Relaxed structures: P42/mnm MgF2(101) on Fm-3m NaF(100)

3 cells of MgF2(101) on 7 of NaF(100), with [11-1] along [01-3]; the film is strained by +0.6% and −5.0% in the plane and +1.9% along its normal. The learned potential PET-MAD placed the film on the substrate, for up to three pairs of terminations. DFT then relaxed up to 6 Å on each side of the interface, with the rest of the substrate held and the rest of the film rigid, and the same atoms of each slab alone.

The interface (152 F, 48 Mg and 56 Na atoms), relaxed in r2SCAN+rVV10:
256
Lattice="3.2144 6.4288 0 -9.6432 3.2144 0 0 0 51.2" pbc="T T F"
Na -1.607 1.605 6.594
F -6.427 3.213 6.558
F -3.212 3.213 6.558
F 0.002 3.213 6.558
Na -8.035 4.819 6.594
Na -4.821 4.819 6.594
Na -1.607 4.819 6.594
Na 1.608 4.819 6.594
F -6.427 6.427 6.558
F -3.212 6.427 6.558
F 0.002 6.427 6.558
Na -4.821 8.033 6.594
Na -1.607 8.033 6.594
F -6.427 9.641 6.558
F -4.814 1.611 8.874
F -1.6 1.611 8.874
Na -9.637 3.217 8.868
Na -6.423 3.217 8.868
Na -3.209 3.217 8.868
Na 0.006 3.217 8.868
F -8.028 4.825 8.874
F -4.814 4.825 8.874
F -1.6 4.825 8.874
F 1.615 4.825 8.874
Na -6.423 6.432 8.868
Na -3.209 6.432 8.868
Na 0.006 6.432 8.868
F -4.814 8.04 8.874
F 0 0 11.162
Na -4.822 1.607 11.162
Na -1.607 1.607 11.162
F -6.429 3.214 11.162
F -3.214 3.214 11.162
F 0 3.214 11.162
Na -8.036 4.822 11.162
Na -4.822 4.822 11.162
Na -1.607 4.822 11.162
Na 1.607 4.822 11.162
F -6.429 6.429 11.162
F -3.214 6.429 11.162
F 0 6.429 11.162
Na -4.822 8.036 11.162
Na 0 0 13.435
F -4.822 1.607 13.435
F -1.607 1.607 13.435
Na -6.429 3.214 13.435
Na -3.214 3.214 13.435
Na 0 3.214 13.435
F -8.036 4.822 13.435
F -4.822 4.822 13.435
F -1.607 4.822 13.435
F 1.607 4.822 13.435
Na -6.429 6.429 13.435
Na -3.214 6.429 13.435
Na 0 6.429 13.435
F -4.822 8.036 13.435
F 0 0 15.708
Na -4.822 1.607 15.708
Na -1.607 1.607 15.708
F -6.429 3.214 15.708
F -3.214 3.214 15.708
F 0 3.214 15.708
Na -8.036 4.822 15.708
Na -4.822 4.822 15.708
Na -1.607 4.822 15.708
Na 1.607 4.822 15.708
F -6.429 6.429 15.708
F -3.214 6.429 15.708
F 0 6.429 15.708
Na -4.822 8.036 15.708
Na -0.005 0.009 17.97
F -4.824 1.609 18.014
F -1.625 1.621 18.009
Na -6.431 3.217 17.991
Na -3.209 3.214 18.024
Na -0.004 3.215 17.997
F -8.027 4.822 17.969
F -4.808 4.816 17.989
F -1.617 4.826 18.039
F 1.6 4.828 17.975
Na -6.43 6.436 17.978
Na -3.21 6.423 18.012
Na -0.001 6.432 18.022
F -4.807 8.03 17.986
F -0.008 0.014 20.193
Na -8.029 4.808 20.235
Na -4.835 4.811 20.225
Na 1.602 4.837 20.239
F -6.399 6.393 20.24
Na -1.594 1.642 20.327
F -6.377 3.206 20.302
F 0.006 3.233 20.26
Na -1.649 8.022 20.273
Na -4.81 8.052 20.256
Na -1.576 4.829 20.378
F -3.222 6.39 20.392
F -0.025 6.505 20.356
F -3.28 3.221 20.451
Na 0.006 0.013 22.439
F -8.034 4.809 22.414
F 1.675 4.872 22.416
F -4.894 7.945 22.413
Na -6.49 6.415 22.512
F -1.524 1.685 22.594
F -1.52 4.878 22.618
Na 0.113 3.272 22.652
Na -3.109 3.249 22.768
Na -3.289 6.363 22.842
Na 0.113 6.471 22.774
Na -6.67 3.165 23.144
F -4.932 4.635 23.55
F -1.832 7.907 23.66
F -3.042 2.996 24.918
F 0.991 3.849 24.895
F -4.26 8.28 24.933
F -3.013 5.777 25
F 0.972 6.657 24.952
F -7.561 4.516 25.072
Mg -4.257 4.384 25.485
Mg -2.565 7.563 25.526
Mg -1.804 1.919 25.802
Mg -0.007 5.216 25.811
Mg -7.208 6.226 25.829
Mg -8.501 3.052 25.911
F -5.35 2.896 26.385
F -5.471 5.663 26.416
F -0.152 1.2 26.51
F -1.062 3.742 26.532
F -1.113 6.695 26.519
F -6.546 8.073 26.451
F -3.463 4.526 27.42
F -3.508 7.386 27.458
F -2.508 1.917 27.607
F -7.76 3.45 27.625
F 0.814 5.549 27.555
F -7.921 6.218 27.612
Mg -4.557 5.892 28.223
Mg -6.143 2.671 28.263
Mg -1.987 3.698 28.303
Mg 2.346 4.744 28.338
Mg -0.362 6.886 28.34
Mg 0.668 1.544 28.357
F -4.698 1.808 29.147
F -5.618 4.41 29.081
F -1.373 5.414 29.101
F 2.895 6.487 29.107
F -5.751 7.172 29.103
F -0.473 2.869 29.173
F -3.715 6.148 30.044
F -7.071 2.498 30.097
F -2.835 3.574 30.105
F 1.488 4.621 30.122
F -8.035 5.045 30.082
F 0.54 7.176 30.089
Mg -3.825 2.081 30.903
Mg 0.46 3.152 30.903
Mg -6.505 4.224 30.902
Mg -2.219 5.295 30.902
Mg 2.067 6.367 30.902
Mg -4.897 7.438 30.903
F -0.561 1.671 31.702
F -5.017 3.381 31.729
F -0.731 4.452 31.729
F -5.918 5.957 31.702
F -1.633 7.029 31.702
F -6.088 8.738 31.729
F -2.96 2.407 32.651
F 1.325 3.479 32.651
F -7.417 4.115 32.678
F -3.131 5.187 32.678
F 1.155 6.258 32.678
F -4.032 7.764 32.651
Mg -1.473 1.563 33.477
Mg -4.151 3.706 33.478
Mg 0.135 4.778 33.478
Mg -6.83 5.849 33.477
Mg -2.544 6.921 33.477
Mg -5.222 9.063 33.478
F 0.015 0.721 34.304
F -5.172 2.225 34.277
F -0.886 3.297 34.277
F -5.342 5.006 34.304
F -1.056 6.078 34.304
F -6.243 7.583 34.277
F -7.571 2.961 35.226
F -3.285 4.032 35.226
F 1 5.104 35.226
F -2.384 1.455 35.252
F -7.742 5.741 35.252
F -3.456 6.812 35.252
Mg -6.084 2.117 36.052
Mg -1.798 3.189 36.052
Mg -8.761 4.26 36.053
Mg -4.476 5.332 36.053
Mg -0.19 6.403 36.053
Mg -7.155 7.475 36.052
F -0.31 2.346 36.879
F -5.497 3.851 36.852
F -1.211 4.922 36.852
F -5.667 6.632 36.879
F -1.381 7.703 36.879
F -6.569 9.208 36.852
F -2.709 3.08 37.827
F 1.577 4.152 37.827
F -7.896 4.586 37.801
F -3.611 5.658 37.801
F 0.675 6.729 37.801
F -3.781 8.438 37.827
Mg -3.729 1.599 38.628
Mg 0.557 2.671 38.628
Mg -6.409 3.743 38.627
Mg -2.123 4.814 38.627
Mg 2.163 5.886 38.627
Mg -4.801 6.957 38.628
F -0.465 1.19 39.426
F -5.822 5.476 39.426
F -1.536 6.548 39.426
F -4.921 2.9 39.454
F -0.635 3.971 39.454
F -5.992 8.257 39.454
F -2.844 1.894 40.378
F 1.442 2.965 40.378
F -7.288 3.608 40.417
F -3.002 4.68 40.417
F 1.284 5.751 40.417
F -3.916 7.251 40.378
Mg -1.36 1.046 41.215
Mg -4 3.201 41.212
Mg 0.285 4.273 41.212
Mg -6.717 5.332 41.215
Mg -2.431 6.403 41.215
Mg -5.072 8.559 41.212
F -5.039 1.716 41.956
F -0.753 2.787 41.956
F -9.469 3.445 41.993
F -5.183 4.516 41.993
F -0.897 5.588 41.993
F -6.111 7.073 41.956
F -3.16 3.467 43.041
F 1.126 4.538 43.041
F -4.231 8.824 43.041
F -2.192 0.925 43.062
F -7.549 5.211 43.062
F -3.264 6.282 43.062
Mg -1.499 2.731 43.764
Mg -8.716 3.737 43.78
Mg -4.43 4.808 43.78
Mg -0.145 5.88 43.78
Mg -6.857 7.017 43.764
Mg -2.571 8.088 43.764
F -5.404 3.345 44.549
F -1.118 4.416 44.549
F -6.476 8.702 44.549
F -0.101 1.829 44.659
F -5.459 6.115 44.659
F -1.173 7.187 44.659

The strained slab of P42/mnm MgF2(101) alone (96 F and 48 Mg atoms), relaxed in r2SCAN+rVV10:
144
Lattice="3.2144 6.4288 0 -9.6432 3.2144 0 0 0 33.6" pbc="T T F"
F -3.19 2.907 6.915
F 1.096 3.979 6.915
F -4.261 8.265 6.916
F -7.503 4.612 7.019
F -3.215 5.684 7.019
F 1.069 6.755 7.018
Mg -1.778 2.019 7.789
Mg -8.494 3.158 7.775
Mg -4.208 4.23 7.774
Mg 0.078 5.301 7.775
Mg -7.135 6.305 7.789
Mg -2.849 7.377 7.789
F -0.114 1.297 8.512
F -5.386 2.764 8.492
F -1.1 3.835 8.492
F -5.471 5.583 8.51
F -1.184 6.655 8.511
F -6.458 8.121 8.493
F -2.517 1.962 9.601
F -7.752 3.441 9.567
F -3.466 4.513 9.567
F 0.819 5.584 9.567
F -7.873 6.247 9.601
F -3.588 7.319 9.601
Mg 0.717 1.554 10.342
Mg -6.208 2.638 10.341
Mg -1.923 3.709 10.341
Mg 2.363 4.78 10.341
Mg -4.641 5.841 10.341
Mg -0.355 6.912 10.342
F -5.648 4.365 11.137
F -1.361 5.436 11.137
F 2.924 6.507 11.138
F -4.716 1.8 11.181
F -0.43 2.872 11.181
F -5.788 7.157 11.181
F -7.094 2.493 12.139
F -2.808 3.564 12.139
F 1.478 4.636 12.139
F -8.021 5.051 12.104
F -3.735 6.122 12.104
F 0.551 7.194 12.104
Mg -3.824 2.079 12.939
Mg 0.461 3.15 12.939
Mg -6.504 4.222 12.938
Mg -2.218 5.293 12.938
Mg 2.068 6.365 12.938
Mg -4.896 7.436 12.939
F -0.56 1.669 13.738
F -5.917 5.955 13.738
F -1.631 7.027 13.738
F -5.016 3.379 13.765
F -0.73 4.45 13.765
F -6.087 8.736 13.765
F -2.959 2.405 14.687
F 1.327 3.477 14.687
F -7.415 4.114 14.713
F -3.129 5.185 14.713
F 1.156 6.256 14.713
F -4.031 7.763 14.687
Mg -1.472 1.561 15.513
Mg -4.149 3.704 15.514
Mg 0.137 4.776 15.514
Mg -6.829 5.847 15.513
Mg -2.543 6.919 15.513
Mg -5.221 9.062 15.514
F 0.016 0.718 16.34
F -5.171 2.223 16.312
F -0.885 3.295 16.312
F -5.341 5.004 16.34
F -1.055 6.076 16.34
F -6.242 7.581 16.312
F -2.383 1.453 17.288
F -7.57 2.959 17.262
F -3.284 4.03 17.262
F 1.002 5.102 17.262
F -7.74 5.739 17.288
F -3.454 6.81 17.288
Mg -6.083 2.115 18.088
Mg -1.797 3.187 18.088
Mg -8.76 4.258 18.089
Mg -4.474 5.33 18.089
Mg -0.189 6.401 18.089
Mg -7.154 7.473 18.088
F -0.309 2.344 18.915
F -5.496 3.849 18.887
F -1.21 4.92 18.887
F -5.666 6.63 18.915
F -1.38 7.701 18.915
F -6.567 9.206 18.887
F -7.895 4.584 19.837
F -3.609 5.656 19.837
F 0.676 6.727 19.837
F -2.708 3.078 19.863
F 1.578 4.15 19.863
F -3.779 8.436 19.863
Mg -3.728 1.597 20.663
Mg 0.558 2.669 20.663
Mg -6.408 3.741 20.662
Mg -2.122 4.812 20.662
Mg 2.164 5.883 20.662
Mg -4.8 6.955 20.663
F -0.464 1.188 21.462
F -4.92 2.898 21.489
F -0.634 3.969 21.489
F -5.821 5.474 21.462
F -1.535 6.545 21.462
F -5.991 8.255 21.489
F -2.843 1.892 22.414
F 1.443 2.963 22.414
F -3.915 7.249 22.414
F -7.286 3.607 22.453
F -3.001 4.678 22.453
F 1.285 5.749 22.453
Mg -3.999 3.2 23.248
Mg 0.287 4.271 23.248
Mg -5.071 8.557 23.248
Mg -1.359 1.044 23.251
Mg -6.716 5.33 23.251
Mg -2.43 6.401 23.251
F -5.038 1.714 23.992
F -0.752 2.785 23.992
F -9.468 3.443 24.028
F -5.182 4.514 24.028
F -0.896 5.586 24.028
F -6.109 7.071 23.992
F -2.191 0.923 25.098
F -3.159 3.465 25.077
F 1.127 4.536 25.077
F -7.548 5.209 25.098
F -3.262 6.28 25.098
F -4.23 8.822 25.077
Mg -1.498 2.729 25.8
Mg -8.715 3.735 25.816
Mg -4.429 4.806 25.816
Mg -0.143 5.878 25.816
Mg -6.855 7.015 25.8
Mg -2.57 8.086 25.8
F -5.403 3.342 26.585
F -1.117 4.414 26.585
F -6.475 8.7 26.585
F -0.1 1.827 26.695
F -5.457 6.113 26.695
F -1.171 7.185 26.695
